Relaxed surfaces of As4Si27 (I-43m)

Miller indices refer to the conventional cell with roughly a = 10.8 Å. A slab's termination, or an adsorbate's site, needn't be the most stable one. Unless it was free, the lattice is the bulk crystal's, which may come from another functional.

A (310) slab (12 As and 81 Si atoms), relaxed in r2SCAN with the first 31 atoms held:
93
Lattice="10.8495 0 0 -5.4248 17.1546 0 0 0 23.4079" pbc="T T F"
Si 1.383 1.734 10.434
As 6.666 1.861 10.371
Si 8.132 6.016 10.392
Si 1.341 10.287 10.414
Si 2.717 14.53 10.432
Si 2.717 5.983 10.492
Si 6.766 10.313 10.466
Si -2.717 14.63 10.465
As 4.183 4.216 11.156
Si 5.477 0.006 11.298
Si 9.467 4.279 11.282
Si 0 8.577 11.301
Si 5.425 8.577 11.301
Si -1.383 12.875 11.32
Si -5.372 17.148 11.304
As 4.183 12.939 11.447
Si 8.132 2.525 12.138
Si 6.766 6.842 12.137
Si 2.717 11.172 12.111
Si 2.717 2.625 12.171
Si 1.341 6.868 12.189
Si -2.717 11.139 12.21
As -4.183 15.294 12.232
Si 1.383 15.42 12.168
Si 9.508 0.828 13.023
Si 4.084 0.88 12.997
Si -0.052 5.15 13.023
Si 5.372 5.143 13.01
Si -1.341 9.413 13.037
Si 4.084 9.465 13.011
Si 0 13.724 13.017
As 1.099 8.608 6.939
Si 3.338 13.164 6.952
Si -2.201 13.43 7.044
As 4.036 1.852 7.328
Si -1.449 4.736 7.644
Si 6.061 9.306 7.622
Si 0.239 0.033 7.697
Si 5.721 0.078 7.723
As -1.159 11.268 7.682
Si 9.669 2.194 7.758
Si 5.489 7.061 7.79
Si 4.98 14.909 7.78
Si -0.353 14.964 7.81
Si 0.175 6.637 7.927
Si 4.241 10.987 7.895
As 7.052 5.163 8.418
Si 4.054 4.094 8.456
Si 2.45 0.628 8.648
Si 2.619 9.342 8.642
Si 1.544 13.644 8.592
Si 7.917 0.788 8.696
Si 1.627 4.909 8.723
Si -2.664 9.635 8.652
Si -3.98 13.746 8.666
Si -0.071 3.395 9.543
Si -1.325 7.722 9.499
Si 4.075 7.7 9.566
Si 0.05 12.032 9.568
Si 5.46 12.026 9.612
Si -1.348 16.298 9.589
Si 4.047 16.322 9.557
Si 6.633 3.374 13.787
Si -2.715 16.353 13.809
Si 1.199 3.395 13.885
Si 8.172 7.649 13.863
Si 1.384 12.08 13.882
Si 2.717 7.774 13.987
Si 2.775 16.197 13.953
As 7.091 11.71 14.313
As 4.385 14.423 14.578
Si 5.288 1.702 14.839
Si -0.104 10.46 14.787
Si -1.13 14.834 14.774
Si -0.213 1.737 14.86
Si 4.072 5.871 14.879
As -1.235 6.034 14.899
Si 5.389 10.045 14.901
Si 2.965 3.785 15.316
Si 7.879 4.437 15.453
Si 1.612 0.331 15.585
Si 3.329 10.922 15.648
Si 7.241 0.573 15.685
Si 6.974 8.435 15.724
Si 2.558 13.174 15.675
Si 1.118 15.455 15.738
Si 6.219 6.21 15.836
As 1.71 9.106 15.836
Si -2.784 13.446 15.82
Si -4.486 15.17 15.846
Si -2.213 10.976 16.087
Si 8.824 2.321 16.43
Si 3.474 1.845 16.462

A (321) slab (16 As and 108 Si atoms), relaxed in r2SCAN with the first 70 atoms held:
124
Lattice="9.396 0 0 -3.132 23.4377 0 0 0 28.6239" pbc="T T F"
Si 3.102 10.464 11.43
Si 2.334 16.306 11.449
Si 6.288 4.648 11.458
Si 8.645 4.613 11.471
Si 5.466 10.436 11.461
Si -0.03 16.28 11.481
Si -0.751 22.18 11.483
Si 6.288 22.173 11.52
Si 0 2.511 12.199
Si 2.347 2.543 12.188
Si 6.288 8.335 12.168
Si -0.751 8.364 12.193
Si 3.132 14.23 12.199
Si 5.479 14.224 12.232
Si 0.036 20.06 12.173
As 2.415 20.231 12.321
As 2.415 6.313 12.739
Si 3.168 0.455 12.911
Si 6.234 12.099 12.944
Si 3.102 18.012 12.883
Si 5.466 18.027 12.922
As 5.547 0.241 12.985
Si 0.036 6.271 12.962
Si -0.798 12.14 12.954
Si 5.466 4.21 13.631
Si 0 10.045 13.648
Si 2.347 10.019 13.626
As 5.282 21.764 13.648
Si 3.102 4.222 13.671
Si -0.798 15.891 13.675
Si 6.234 15.932 13.682
Si 6.234 2.094 14.33
Si 5.466 7.935 14.348
Si 8.598 2.065 14.36
Si 3.102 7.909 14.381
Si 0.024 13.803 14.419
Si 2.381 13.81 14.382
Si -0.751 19.68 14.37
Si 6.288 19.715 14.358
Si 6.264 5.859 15.098
Si 8.611 5.853 15.131
Si 3.168 11.69 15.073
Si 0 17.578 15.098
Si 2.347 17.61 15.087
Si -3.108 23.402 15.068
Si -0.751 23.431 15.092
As 5.547 11.861 15.221
As 2.415 21.38 15.639
Si -0.03 3.729 15.844
Si 6.234 9.641 15.782
Si -0.798 9.656 15.821
Si 3.168 15.522 15.81
Si 2.334 3.769 15.853
As 5.547 15.308 15.885
Si 0.036 21.338 15.861
Si 5.479 1.649 16.526
Si 3.132 1.674 16.548
As -0.982 13.393 16.548
Si 5.466 19.277 16.531
Si 2.334 7.52 16.575
Si -0.03 7.561 16.582
Si 3.102 19.289 16.571
Si 6.234 17.161 17.23
Si 5.466 23.002 17.248
Si 3.156 5.432 17.319
Si 5.513 5.439 17.282
Si 0.024 11.345 17.258
Si 2.381 11.309 17.27
Si -0.798 17.133 17.26
Si 3.102 22.976 17.28
As 4.542 22.91 7.432
Si -0.84 21.009 7.657
Si 2.345 1.147 8.183
Si 2.415 18.947 8.299
Si 6.335 21.546 8.361
Si 0.116 0.46 8.754
Si 0.161 19.335 8.854
Si 5.567 16.852 8.96
Si 2.673 22.545 9.202
Si 0.2 22.566 9.163
Si 3.331 17.249 9.592
As -0.734 14.701 9.808
Si 3.098 2.376 9.999
Si 3.136 20.39 10.044
Si 5.465 20.438 10.18
Si 5.323 2.8 10.336
Si 6.389 15.168 10.337
Si 2.489 12.603 10.521
Si 6.275 18.319 10.724
Si -0.791 18.373 10.738
Si 6.316 0.766 10.765
Si 8.628 0.808 10.853
As 5.17 6.65 10.906
Si 0.289 12.98 11.1
Si 3.467 9.291 17.524
Si 0.023 15.021 17.943
Si -0.82 20.873 17.945
Si 6.31 3.328 18.022
Si 6.471 7.411 18.043
Si 2.378 14.933 18.008
As 8.753 3.546 18.147
Si 5.67 9.59 18.14
Si 3.805 13.016 18.081
Si 6.217 20.908 18.07
Si 2.292 1.128 18.74
Si -0.054 1.265 18.742
As -0.81 6.857 18.674
Si -0.007 18.82 18.675
Si 2.338 18.838 18.783
Si 3.449 16.791 18.923
As 2.136 4.727 19.317
Si 5.693 16.414 19.447
Si -0.004 22.478 19.393
Si 3.514 2.921 19.524
Si 2.332 22.397 19.481
Si 6.336 18.544 20.128
Si 5.047 20.412 20.239
Si 6.525 0.844 20.29
Si 5.697 3.018 20.286
Si 2.772 20.343 20.536
Si 6.322 22.193 20.82
As -0.899 18.991 20.917
Si 8.739 0.956 21.026
As -0.912 21.489 21.401

A (321) slab (16 As and 108 Si atoms), relaxed in r2SCAN with the first 70 atoms held:
124
Lattice="9.396 0 0 -3.132 23.4377 0 0 0 28.6239" pbc="T T F"
Si 3.102 10.464 11.43
Si 2.334 16.306 11.449
Si 6.288 4.648 11.458
Si 8.645 4.613 11.471
Si 5.466 10.436 11.461
Si -0.03 16.28 11.481
Si -0.751 22.18 11.483
Si 6.288 22.173 11.52
Si 0 2.511 12.199
Si 2.347 2.543 12.188
Si 6.288 8.335 12.168
Si -0.751 8.364 12.193
Si 3.132 14.23 12.199
Si 5.479 14.224 12.232
Si 0.036 20.06 12.173
As 2.415 20.231 12.321
As 2.415 6.313 12.739
Si 3.168 0.455 12.911
Si 6.234 12.099 12.944
Si 3.102 18.012 12.883
Si 5.466 18.027 12.922
As 5.547 0.241 12.985
Si 0.036 6.271 12.962
Si -0.798 12.14 12.954
Si 5.466 4.21 13.631
Si 0 10.045 13.648
Si 2.347 10.019 13.626
As 5.282 21.764 13.648
Si 3.102 4.222 13.671
Si -0.798 15.891 13.675
Si 6.234 15.932 13.682
Si 6.234 2.094 14.33
Si 5.466 7.935 14.348
Si 8.598 2.065 14.36
Si 3.102 7.909 14.381
Si 0.024 13.803 14.419
Si 2.381 13.81 14.382
Si -0.751 19.68 14.37
Si 6.288 19.715 14.358
Si 6.264 5.859 15.098
Si 8.611 5.853 15.131
Si 3.168 11.69 15.073
Si 0 17.578 15.098
Si 2.347 17.61 15.087
Si -3.108 23.402 15.068
Si -0.751 23.431 15.092
As 5.547 11.861 15.221
As 2.415 21.38 15.639
Si -0.03 3.729 15.844
Si 6.234 9.641 15.782
Si -0.798 9.656 15.821
Si 3.168 15.522 15.81
Si 2.334 3.769 15.853
As 5.547 15.308 15.885
Si 0.036 21.338 15.861
Si 5.479 1.649 16.526
Si 3.132 1.674 16.548
As -0.982 13.393 16.548
Si 5.466 19.277 16.531
Si 2.334 7.52 16.575
Si -0.03 7.561 16.582
Si 3.102 19.289 16.571
Si 6.234 17.161 17.23
Si 5.466 23.002 17.248
Si 3.156 5.432 17.319
Si 5.513 5.439 17.282
Si 0.024 11.345 17.258
Si 2.381 11.309 17.27
Si -0.798 17.133 17.26
Si 3.102 22.976 17.28
As 4.54 22.916 7.439
Si -0.835 21.014 7.667
Si 2.337 1.161 8.174
Si 2.414 18.949 8.305
Si 6.334 21.547 8.361
Si 0.112 0.46 8.764
Si 0.161 19.334 8.862
Si 5.566 16.853 8.956
Si 0.198 22.594 9.163
Si 2.67 22.56 9.209
Si 3.331 17.248 9.59
As -0.733 14.701 9.809
Si 3.117 2.346 10.007
Si 3.134 20.401 10.043
Si 5.463 20.44 10.179
Si 5.345 2.826 10.27
Si 6.387 15.169 10.336
Si 2.489 12.601 10.517
Si 6.271 18.32 10.724
Si -0.795 18.371 10.74
Si 6.301 0.787 10.771
Si 8.616 0.807 10.859
As 5.175 6.655 10.903
Si 0.291 12.981 11.101
Si 3.472 9.29 17.519
Si 0.094 15.036 17.833
Si -0.818 20.873 17.944
Si 6.303 3.328 18.027
Si 6.474 7.405 18.049
Si 2.427 14.921 18.018
As 8.747 3.544 18.144
Si 5.676 9.584 18.142
Si 3.836 12.99 18.086
Si 6.218 20.906 18.072
Si 2.293 1.134 18.738
Si -0.053 1.266 18.744
As -0.802 6.857 18.679
Si -0.004 18.82 18.679
Si 2.341 18.84 18.784
Si 3.458 16.799 18.938
As 2.144 4.738 19.325
Si -0.005 22.48 19.393
Si 3.52 2.924 19.526
Si 5.704 16.426 19.453
Si 2.331 22.402 19.481
Si 6.34 18.557 20.131
Si 5.048 20.42 20.247
Si 6.525 0.849 20.293
Si 5.697 3.024 20.299
Si 2.772 20.347 20.537
Si 6.327 22.201 20.821
As -0.895 18.999 20.922
Si 8.74 0.96 21.027
As -0.908 21.497 21.406
